Relaxed point defects in OsCa7Zn8C16O48 (R-3)

Each is one defect in a periodic cell, named by the atoms that it adds and removes. Nearby atoms may have rearranged, and its site needn't be the most stable one. Unless it was free, the lattice is the bulk crystal's, which may come from another functional.

Os in place of one O atom (C16Ca7O47Os2Zn8, charge +3, atomic moments summing to 1 μB), loosely relaxed in r2SCAN:
80
Lattice="-4.795 -8.3052 0 -9.59 0 0 -4.795 -2.7684 -10.5583" pbc="T T T"
Ca -11.942 -6.806 -10.553
Ca -7.28 -6.888 -10.517
Ca -9.747 -2.883 -10.508
O -6.499 -2.513 -9.475
O -13.723 -4.317 -9.412
C -11.939 -9.649 -9.304
O -8.506 -9.613 -9.336
O -13.208 -9.678 -9.241
O -11.269 -8.578 -9.194
C -14.438 -5.423 -9.237
O -6.12 -5.364 -9.21
C -16.8 -9.693 -9.129
O -16.116 -8.604 -9.104
O -9.106 -6.698 -9.119
O -13.81 -6.533 -9.139
C -9.599 -5.51 -9.079
O -10.878 -5.343 -9.089
O -8.82 -4.487 -9.129
O -11.434 -2.517 -9.001
Zn -14.404 -8.322 -7.96
Zn -9.614 -8.309 -7.982
Zn -7.185 -4.121 -7.959
Zn -11.928 -4.112 -7.83
O -5.48 -3.816 -6.882
O -10.119 -9.9 -6.823
C -12.048 -6.938 -6.752
O -8.233 -2.838 -6.78
C -4.761 -2.752 -6.831
O -14.874 -9.898 -6.662
O -12.847 -7.945 -6.721
O -8.046 -7.901 -6.699
O -10.781 -7.152 -6.704
C -7.201 -6.922 -6.695
O -12.507 -5.731 -6.728
O -7.622 -5.708 -6.69
O -10.242 -3.818 -6.66
O -13.071 -2.849 -6.728
C -9.521 -2.753 -6.72
O -15.532 -7.176 -6.583
Ca -9.581 -5.683 -5.45
Ca -11.905 -9.656 -5.371
Ca -7.209 -9.596 -5.36
Ca -4.806 -5.47 -5.425
O -8.37 -4.231 -4.08
O -13.668 -7.113 -3.88
O -11.301 -5.206 -3.853
C -7.083 -4.273 -3.911
C -11.939 -4.084 -3.872
O -3.617 -4.023 -3.94
O -6.414 -3.183 -3.938
O -4.308 -1.19 -3.854
C -9.646 -8.328 -3.767
C -14.285 -8.19 -3.754
O -8.913 -7.272 -3.842
O -6.512 -5.414 -3.778
O -11.233 -2.98 -3.842
O -8.947 -1.072 -3.828
O -10.937 -8.231 -3.683
O -6.048 -8.254 -3.524
Zn -9.555 -3.423 -2.883
Zn -11.875 -6.779 -2.665
Zn -4.788 -2.834 -2.711
Zn -7.337 -6.841 -2.574
Os -10.146 -1.097 -1.933
O -13.047 -5.68 -1.464
C -2.512 -1.258 -1.465
O -7.94 -8.455 -1.424
O -8.311 -5.56 -1.379
C -4.726 -5.559 -1.367
O -5.288 -4.408 -1.432
O -3.134 -2.37 -1.405
O -8.325 -2.309 -1.378
O -10.284 -6.641 -1.338
C -9.599 -5.567 -1.345
O -10.211 -4.419 -1.336
O -6.158 -1.742 -1.309
C -7.373 -1.409 -1.247
O -5.502 -6.589 -1.124
O -12.511 -8.482 -0.978
Os -4.828 -8.282 -0.052

Os in place of one O atom (C16Ca7O47Os2Zn8, charge -1, atomic moments summing to 0.9 μB), loosely relaxed in r2SCAN:
80
Lattice="-4.795 -8.3052 0 -9.59 0 0 -4.795 -2.7684 -10.5583" pbc="T T T"
Ca -11.835 -7.156 -10.52
Ca -9.502 -2.864 -10.538
Os -9.599 -11.004 -10.442
O -16.036 -8.566 -9.271
O -13.663 -4.346 -9.284
O -6.556 -2.556 -9.296
C -16.749 -9.634 -9.151
O -13.186 -9.586 -9.196
O -13.734 -6.577 -9.197
C -14.354 -5.454 -9.218
O -10.85 -5.403 -9.152
O -6.042 -5.394 -9.2
O -8.762 -4.578 -9.15
O -11.392 -2.492 -9.178
C -11.91 -9.687 -9.1
C -9.581 -5.583 -9.081
O -8.44 -9.547 -9.049
O -9.087 -6.772 -9.039
O -11.211 -8.654 -8.872
Zn -14.382 -8.226 -8.054
Zn -12.03 -4.052 -7.958
Zn -7.112 -4.205 -7.873
Zn -9.554 -8.367 -7.726
O -14.877 -9.869 -6.894
O -15.511 -6.95 -6.943
O -10.275 -3.78 -6.877
C -9.54 -2.727 -6.888
C -7.189 -6.917 -6.764
O -8.252 -2.843 -6.817
O -7.87 -8.002 -6.68
O -12.803 -7.859 -6.707
O -10.744 -6.994 -6.652
C -12.019 -6.835 -6.712
O -12.527 -5.647 -6.699
O -5.479 -3.893 -6.658
O -13.11 -2.808 -6.66
O -10.236 -9.965 -6.593
O -7.762 -5.763 -6.624
C -4.808 -2.783 -6.642
Ca -9.71 -5.398 -5.31
Ca -16.566 -9.662 -5.21
Ca -12.261 -9.587 -5.212
Ca -14.471 -5.761 -5.199
O -6.19 -7.658 -4.266
O -9.561 -1.166 -4.164
O -11.239 -3.374 -4.134
O -9.021 -7.184 -4.011
O -4.189 -1.115 -3.975
O -10.923 -8.323 -3.851
C -9.642 -8.314 -3.936
O -11.565 -5.533 -3.885
C -12.064 -4.345 -3.945
O -3.742 -4.147 -3.878
O -8.445 -4.004 -3.925
O -13.589 -7.343 -3.786
C -7.155 -4.04 -3.752
O -6.484 -2.949 -3.803
C -14.65 -8.197 -3.672
O -6.569 -5.161 -3.59
Zn -7.372 -6.913 -2.823
Zn -4.71 -2.715 -2.705
Zn -12.047 -7.069 -2.574
Zn -9.689 -3.166 -2.614
Os -10.062 -0.911 -1.927
C -2.363 -1.148 -1.742
O -7.917 -8.383 -1.598
O -3.024 -2.292 -1.607
O -10.326 -6.796 -1.434
C -9.676 -5.696 -1.417
O -8.387 -5.671 -1.434
O -10.316 -4.576 -1.375
O -5.856 -1.454 -1.409
O -12.995 -5.734 -1.302
O -5.101 -4.293 -1.269
C -7.128 -1.545 -1.291
O -7.833 -0.408 -1.293
C -4.655 -5.508 -1.168
O -7.713 -2.653 -1.204
O -5.502 -6.427 -0.827
Ca -2.526 -3.953 -0.056

Os in place of one O atom (C16Ca7O47Os2Zn8, charge -3, atomic moments summing to 0.8 μB), loosely relaxed in r2SCAN:
80
Lattice="-4.795 -8.3052 0 -9.59 0 0 -4.795 -2.7684 -10.5583" pbc="T T T"
Ca -11.891 -7.11 -10.554
Ca -9.586 -2.771 -10.537
Os -9.547 -10.972 -10.346
O -15.986 -8.529 -9.331
O -13.199 -9.506 -9.205
O -13.739 -6.546 -9.173
C -14.345 -5.409 -9.158
O -10.823 -5.382 -9.159
O -13.638 -4.321 -9.204
O -6.575 -2.477 -9.222
C -16.72 -9.571 -9.108
C -11.921 -9.62 -9.068
O -9.018 -6.703 -9.143
C -9.542 -5.527 -9.126
O -6.031 -5.352 -9.127
O -8.768 -4.488 -9.144
O -11.382 -2.437 -9.102
O -8.391 -9.465 -8.946
O -11.241 -8.562 -8.84
Zn -14.382 -8.179 -8.053
Zn -11.985 -4.015 -7.942
Zn -9.548 -8.325 -7.751
Zn -7.109 -4.14 -7.846
O -14.905 -9.846 -7.005
O -15.523 -6.879 -6.946
C -9.529 -2.674 -6.897
C -7.204 -6.868 -6.767
O -10.238 -3.748 -6.827
O -8.242 -2.756 -6.804
O -7.859 -7.968 -6.685
O -12.804 -7.807 -6.669
O -10.722 -6.983 -6.655
C -11.995 -6.805 -6.717
O -12.488 -5.615 -6.722
O -13.107 -2.81 -6.653
O -10.229 -9.963 -6.612
O -7.811 -5.729 -6.649
O -5.472 -3.896 -6.622
C -4.808 -2.788 -6.634
Ca -9.734 -5.416 -5.234
Ca -11.749 -1.414 -5.223
Ca -12.202 -9.524 -5.143
Ca -14.347 -6 -5.108
O -6.03 -7.806 -4.363
O -9.536 -1.402 -4.434
O -11.281 -3.496 -4.204
O -8.9 -7.239 -4.056
O -4.204 -1.177 -4.096
C -9.575 -8.338 -3.963
O -11.698 -5.644 -3.955
C -12.14 -4.423 -4.003
O -3.809 -4.195 -3.944
O -8.459 -4.117 -3.861
O -10.845 -8.29 -3.799
C -7.165 -4.153 -3.784
O -6.534 -3.026 -3.805
C -14.597 -8.539 -3.662
O -13.441 -7.724 -3.748
O -6.562 -5.272 -3.731
Zn -7.202 -7.205 -2.795
Zn -9.63 -2.877 -2.782
Zn -4.823 -2.739 -2.744
Zn -12.079 -7.103 -2.472
C -2.594 -1.253 -1.782
Os -10.37 -0.838 -1.75
O -8.263 -8.526 -1.682
O -3.228 -2.445 -1.66
O -10.32 -6.7 -1.477
O -8.306 -5.725 -1.451
C -9.591 -5.64 -1.493
O -10.159 -4.484 -1.505
O -5.245 -4.31 -1.363
O -5.91 -1.464 -1.385
O -13.005 -5.611 -1.344
C -4.675 -5.45 -1.145
O -7.844 -2.53 -1.116
C -7.174 -1.458 -1.147
O -7.718 -0.269 -0.944
O -5.422 -6.378 -0.661
Ca -2.346 -3.864 -0.165

C in place of one O atom (C17Ca7O47OsZn8, charge +2), loosely relaxed in r2SCAN:
80
Lattice="-4.795 -8.3052 0 -9.59 0 0 -4.795 -2.7684 -10.5583" pbc="T T T"
Ca -11.975 -6.91 -10.553
Ca -14.496 -11.024 -10.5
Ca -16.764 -7.01 -10.546
O -13.675 -4.421 -9.421
O -8.541 -9.684 -9.316
O -6.471 -2.498 -9.291
O -13.163 -9.622 -9.166
C -11.881 -9.637 -9.188
O -9.019 -6.694 -9.159
C -14.428 -5.493 -9.24
O -6.111 -5.394 -9.234
O -8.824 -4.464 -9.191
C -16.832 -9.787 -9.145
O -16.118 -8.721 -9.113
O -11.207 -8.561 -9.117
O -13.838 -6.624 -9.135
C -9.562 -5.523 -9.142
O -10.847 -5.406 -9.149
O -11.483 -2.628 -9.073
Zn -14.39 -8.32 -7.894
Zn -9.572 -8.3 -7.925
Zn -11.919 -4.182 -7.857
Zn -7.185 -4.148 -7.94
O -12.519 -5.754 -6.759
O -5.481 -3.861 -6.813
O -8.25 -2.859 -6.76
C -4.763 -2.79 -6.781
O -14.893 -9.91 -6.673
O -10.113 -9.933 -6.745
O -12.77 -7.966 -6.69
O -7.95 -7.977 -6.727
O -15.502 -7.076 -6.675
O -10.725 -7.085 -6.702
C -12 -6.937 -6.746
C -7.191 -6.93 -6.737
O -7.711 -5.755 -6.729
O -10.261 -3.829 -6.681
O -13.068 -2.888 -6.729
C -9.537 -2.767 -6.725
Ca -11.954 -9.683 -5.299
Ca -7.203 -9.666 -5.263
Ca -9.588 -5.61 -5.337
Ca -14.329 -5.539 -5.307
O -8.42 -4.147 -3.966
O -8.881 -7.291 -3.87
O -11.408 -5.285 -3.888
C -7.136 -4.23 -3.884
O -6.428 -3.16 -3.903
C -9.629 -8.336 -3.795
O -10.916 -8.214 -3.766
O -13.7 -7.246 -3.754
O -6.568 -5.386 -3.841
C -11.956 -4.121 -3.829
O -3.647 -4.014 -3.849
O -11.225 -3.053 -3.813
O -8.987 -1.17 -3.764
O -4.303 -1.205 -3.827
C -14.382 -8.333 -3.7
O -6.083 -8.296 -3.623
Zn -9.473 -2.913 -2.827
Zn -11.967 -6.865 -2.683
Zn -7.249 -6.883 -2.675
Zn -4.832 -2.823 -2.668
O -7.945 -8.498 -1.481
O -8.305 -5.616 -1.452
C -9.589 -5.493 -1.456
O -10.124 -4.313 -1.452
O -8.004 -2.49 -1.454
O -10.348 -6.534 -1.392
O -13.061 -5.707 -1.409
O -5.324 -4.461 -1.413
O -3.022 -2.432 -1.399
O -6.01 -1.488 -1.383
C -4.739 -5.602 -1.325
C -7.287 -1.445 -1.326
C -2.524 -1.285 -1.339
O -12.648 -8.569 -1.096
O -5.494 -6.65 -1.088
C -1.13 -1.001 -0.955
Os -9.612 -0.067 -0.035

C in place of one O atom (C17Ca7O47OsZn8, charge -2), loosely relaxed in r2SCAN:
80
Lattice="-4.795 -8.3052 0 -9.59 0 0 -4.795 -2.7684 -10.5583" pbc="T T T"
Ca -9.554 -2.829 -10.553
O -13.662 -4.462 -9.336
O -6.596 -2.552 -9.317
C -11.949 -9.699 -9.153
C -16.758 -9.63 -9.162
O -8.448 -9.566 -9.218
O -16.04 -8.554 -9.193
O -9.048 -6.719 -9.169
O -10.844 -5.381 -9.198
O -13.237 -9.64 -9.068
O -11.258 -8.616 -9.11
O -13.755 -6.682 -9.123
C -14.359 -5.535 -9.117
C -9.565 -5.544 -9.134
O -8.789 -4.513 -9.123
O -11.369 -2.476 -9.106
O -6.028 -5.507 -8.902
Zn -14.38 -8.288 -7.951
Zn -9.559 -8.333 -7.977
Zn -12.013 -4.083 -8.014
Zn -7.132 -4.129 -7.949
O -10.188 -9.92 -6.791
O -10.304 -3.818 -6.78
O -13.093 -2.812 -6.77
C -4.789 -2.752 -6.777
O -14.864 -9.904 -6.68
O -7.94 -8.016 -6.721
O -10.7 -6.98 -6.722
C -7.196 -6.964 -6.68
C -11.981 -6.865 -6.718
O -12.533 -5.693 -6.744
O -5.485 -3.837 -6.716
O -8.266 -2.918 -6.702
C -9.554 -2.776 -6.746
O -12.73 -7.914 -6.625
O -15.503 -7.111 -6.619
O -7.714 -5.787 -6.631
Ca -4.811 -5.578 -5.236
Ca -9.608 -5.46 -5.23
Ca -11.949 -1.406 -5.227
Ca -7.191 -1.408 -5.239
O -4.369 -1.165 -4.074
O -3.663 -4.012 -3.988
O -11.161 -3.216 -3.999
C -9.652 -8.283 -3.938
O -10.938 -8.154 -3.869
O -8.883 -7.257 -3.95
O -11.514 -5.41 -3.888
C -11.978 -4.203 -3.929
O -6.395 -3.179 -3.908
O -9.05 -1.156 -3.853
C -14.39 -8.304 -3.779
O -6.082 -8.176 -3.846
O -6.649 -5.39 -3.761
C -7.181 -4.208 -3.797
O -8.445 -4.042 -3.807
O -13.668 -7.232 -3.719
Zn -4.793 -2.739 -2.682
Zn -12.016 -6.951 -2.519
Zn -7.179 -7.017 -2.517
Zn -9.742 -2.631 -2.287
O -3.224 -2.434 -1.602
O -7.92 -8.477 -1.465
O -10.292 -6.738 -1.453
O -5.934 -1.423 -1.474
C -9.596 -5.655 -1.424
O -10.176 -4.523 -1.426
O -5.34 -4.436 -1.437
O -7.842 -2.536 -1.449
C -7.22 -1.417 -1.388
C -2.42 -1.334 -1.393
O -8.309 -5.716 -1.339
O -13.047 -5.624 -1.345
C -4.74 -5.576 -1.331
O -12.628 -8.589 -1.21
O -5.47 -6.641 -1.172
C -10.704 -1.458 -1.046
Ca -2.341 -3.842 -0.097
Ca -7.157 -4.194 -0.021
Os -0.047 -0.043 -0.023

C in place of one O atom (C17Ca7O47OsZn8, charge -4), loosely relaxed in r2SCAN:
80
Lattice="-4.795 -8.3052 0 -9.59 0 0 -4.795 -2.7684 -10.5583" pbc="T T T"
Os -9.632 -11.06 -10.527
O -9.029 -6.655 -9.376
O -6.646 -2.502 -9.351
O -8.552 -9.696 -9.33
C -9.606 -5.501 -9.294
O -10.899 -5.445 -9.265
O -13.711 -4.379 -9.307
O -8.906 -4.422 -9.276
C -16.857 -9.813 -9.17
O -16.113 -8.787 -9.203
C -14.411 -5.465 -9.18
O -6.107 -5.407 -9.169
C -11.973 -9.672 -9.066
O -11.278 -8.579 -9.057
O -13.82 -6.597 -9.136
O -11.482 -2.659 -9.046
O -13.246 -9.595 -8.842
Zn -9.601 -8.26 -8.052
Zn -7.235 -4.417 -7.897
Zn -11.988 -4.188 -7.93
Zn -14.413 -8.245 -7.715
O -8.08 -8.126 -6.937
C -7.225 -7.068 -6.771
O -10.636 -6.886 -6.825
O -7.906 -5.882 -6.752
O -12.536 -5.725 -6.792
O -8.148 -3.095 -6.753
O -10.224 -9.966 -6.702
C -11.908 -6.859 -6.735
O -10.234 -3.934 -6.743
O -5.451 -3.894 -6.746
O -13.09 -2.815 -6.674
C -4.795 -2.78 -6.72
C -9.427 -2.951 -6.583
O -12.572 -7.933 -6.543
C -15.504 -7.207 -6.537
O -9.81 -1.803 -6.181
Ca -7.076 -9.37 -5.353
Ca -14.339 -5.597 -5.28
Ca -7.337 -1.469 -5.271
Ca -9.52 -5.614 -5.232
O -10.792 -8.194 -4.097
O -8.677 -7.439 -4.125
O -11.537 -5.251 -4.113
C -9.529 -8.41 -4.011
O -8.433 -3.914 -4.038
O -11.286 -3.023 -3.952
O -6.68 -5.305 -3.915
C -12.037 -4.064 -3.944
C -7.162 -4.118 -3.911
O -4.248 -1.287 -3.89
O -3.721 -3.981 -3.81
O -6.391 -3.085 -3.85
O -13.626 -7.212 -3.624
C -14.337 -8.287 -3.524
O -6.025 -8.218 -3.496
O -8.955 -1.128 -3.537
Zn -11.907 -6.774 -2.668
Zn -7.31 -6.911 -2.574
Zn -9.606 -2.847 -2.59
Zn -4.788 -2.74 -2.539
O -10.218 -6.71 -1.838
O -10.199 -4.383 -1.612
O -8.233 -5.617 -1.516
O -13.075 -5.604 -1.375
O -5.381 -4.419 -1.446
O -7.898 -2.459 -1.355
O -3.072 -2.478 -1.398
O -5.936 -1.381 -1.401
O -7.833 -8.549 -1.346
C -4.766 -5.55 -1.318
C -7.224 -1.366 -1.279
C -2.423 -1.368 -1.295
O -12.595 -8.53 -1.059
O -5.491 -6.602 -1.104
C -9.618 -5.603 -1.139
O -10.728 -1.44 -1.121
Ca -9.686 -7.918 -0.006
Ca -7.287 -4.264 -0.04
Ca -11.743 -4.244 -0.027

C in place of one O atom (C17Ca7O47OsZn8, charge +1, atomic moments summing to 0.9 μB), loosely relaxed in r2SCAN:
80
Lattice="-4.795 -8.3052 0 -9.59 0 0 -4.795 -2.7684 -10.5583" pbc="T T T"
Ca -14.413 -11.039 -10.536
Ca -16.813 -7.004 -10.538
Ca -11.97 -6.964 -10.537
O -13.692 -4.435 -9.405
O -6.529 -2.577 -9.409
O -8.493 -9.669 -9.301
C -16.795 -9.77 -9.16
C -11.881 -9.698 -9.225
O -13.159 -9.626 -9.155
C -14.423 -5.515 -9.214
O -6.107 -5.448 -9.19
O -16.063 -8.705 -9.139
O -11.168 -8.647 -9.139
O -9.047 -6.698 -9.134
O -13.817 -6.639 -9.106
C -9.595 -5.531 -9.112
O -10.88 -5.428 -9.138
O -8.864 -4.469 -9.13
O -11.434 -2.613 -9.092
Zn -7.198 -4.176 -7.952
Zn -14.366 -8.307 -7.901
Zn -9.562 -8.305 -7.911
Zn -11.961 -4.169 -7.892
O -10.152 -9.932 -6.776
O -5.506 -3.855 -6.824
C -4.789 -2.782 -6.799
O -14.875 -9.898 -6.691
O -12.721 -7.96 -6.693
O -7.914 -8.005 -6.74
O -15.486 -7.058 -6.676
O -10.699 -7.019 -6.68
C -11.98 -6.906 -6.718
C -7.178 -6.943 -6.73
O -7.72 -5.776 -6.708
O -12.533 -5.735 -6.713
O -10.308 -3.809 -6.667
O -13.095 -2.877 -6.734
O -8.268 -2.896 -6.746
C -9.554 -2.769 -6.726
Ca -9.56 -5.516 -5.265
Ca -4.803 -5.494 -5.265
Ca -11.969 -1.388 -5.269
Ca -7.185 -1.402 -5.288
O -8.894 -7.285 -3.902
O -11.421 -5.288 -3.857
O -6.414 -3.135 -3.885
O -4.301 -1.202 -3.893
C -14.383 -8.273 -3.784
C -9.632 -8.336 -3.842
O -10.92 -8.225 -3.803
O -6.082 -8.203 -3.78
O -13.683 -7.192 -3.775
O -6.691 -5.346 -3.839
C -7.203 -4.154 -3.821
C -11.967 -4.125 -3.796
O -8.476 -3.995 -3.827
O -3.664 -4.021 -3.806
O -11.239 -3.06 -3.794
O -9.011 -1.117 -3.84
Zn -11.969 -6.907 -2.67
Zn -7.251 -6.904 -2.67
Zn -4.803 -2.779 -2.617
Zn -9.612 -2.674 -2.564
O -7.871 -8.5 -1.546
O -10.35 -6.569 -1.418
O -13.072 -5.74 -1.4
O -8.321 -5.643 -1.417
C -9.605 -5.515 -1.43
O -5.33 -4.494 -1.409
O -10.141 -4.343 -1.377
O -7.881 -2.526 -1.439
O -5.935 -1.46 -1.402
C -2.447 -1.291 -1.356
C -4.753 -5.64 -1.336
O -3.063 -2.41 -1.317
C -7.217 -1.445 -1.337
O -12.616 -8.594 -1.152
C -10.586 -1.21 -1.192
O -5.501 -6.7 -1.141
Os -9.628 -0.131 -0.091

C in place of one O atom (C17Ca7O47OsZn8, charge -1, atomic moments summing to 0.8 μB), loosely relaxed in r2SCAN:
80
Lattice="-4.795 -8.3052 0 -9.59 0 0 -4.795 -2.7684 -10.5583" pbc="T T T"
Ca -9.557 -2.8 -10.55
O -6.609 -2.568 -9.362
O -13.681 -4.429 -9.337
C -16.776 -9.683 -9.164
C -11.937 -9.701 -9.18
O -8.471 -9.616 -9.219
O -16.058 -8.606 -9.191
O -9.053 -6.718 -9.153
O -10.864 -5.408 -9.174
O -13.223 -9.617 -9.105
O -11.229 -8.635 -9.112
O -13.772 -6.647 -9.113
C -14.383 -5.511 -9.143
C -9.583 -5.545 -9.122
O -8.826 -4.502 -9.121
O -11.39 -2.524 -9.112
O -6.064 -5.474 -9.017
Zn -11.994 -4.118 -7.977
Zn -14.375 -8.289 -7.943
Zn -9.557 -8.331 -7.95
Zn -7.168 -4.156 -7.939
O -10.172 -9.928 -6.776
C -4.791 -2.77 -6.773
O -14.876 -9.897 -6.707
O -7.922 -8.015 -6.722
O -15.494 -7.074 -6.662
O -10.694 -6.995 -6.7
C -7.189 -6.954 -6.701
C -11.975 -6.877 -6.71
O -7.727 -5.784 -6.655
O -12.526 -5.704 -6.72
O -10.309 -3.811 -6.742
O -5.499 -3.848 -6.746
O -8.271 -2.902 -6.723
O -13.096 -2.849 -6.745
C -9.559 -2.768 -6.749
O -12.725 -7.926 -6.644
Ca -11.941 -1.409 -5.253
Ca -7.192 -1.408 -5.261
Ca -4.81 -5.552 -5.238
Ca -9.593 -5.464 -5.237
O -4.314 -1.175 -3.994
C -9.629 -8.303 -3.903
O -10.917 -8.189 -3.853
O -6.086 -8.161 -3.867
O -8.883 -7.258 -3.932
O -11.486 -5.389 -3.866
C -11.976 -4.194 -3.874
O -3.668 -4.032 -3.891
O -11.188 -3.183 -3.941
O -6.401 -3.145 -3.88
O -9.053 -1.138 -3.897
C -14.392 -8.286 -3.809
O -6.673 -5.354 -3.779
C -7.194 -4.165 -3.789
O -8.462 -3.998 -3.793
O -13.671 -7.216 -3.732
Zn -12.004 -6.971 -2.558
Zn -7.204 -6.969 -2.589
Zn -4.772 -2.746 -2.636
Zn -9.709 -2.624 -2.382
O -7.886 -8.475 -1.506
O -3.176 -2.406 -1.486
O -10.307 -6.69 -1.446
O -8.311 -5.697 -1.372
C -9.598 -5.614 -1.425
O -10.162 -4.468 -1.396
O -5.323 -4.459 -1.411
O -7.833 -2.544 -1.434
C -7.207 -1.433 -1.374
O -5.919 -1.431 -1.443
C -2.413 -1.305 -1.386
O -13.054 -5.684 -1.339
C -4.744 -5.607 -1.318
O -12.617 -8.599 -1.222
O -5.496 -6.661 -1.16
C -10.632 -1.366 -1.162
Ca -2.386 -4.012 -0.05
Os -9.644 -0.077 -0.086
Ca -7.162 -4.204 -0.004
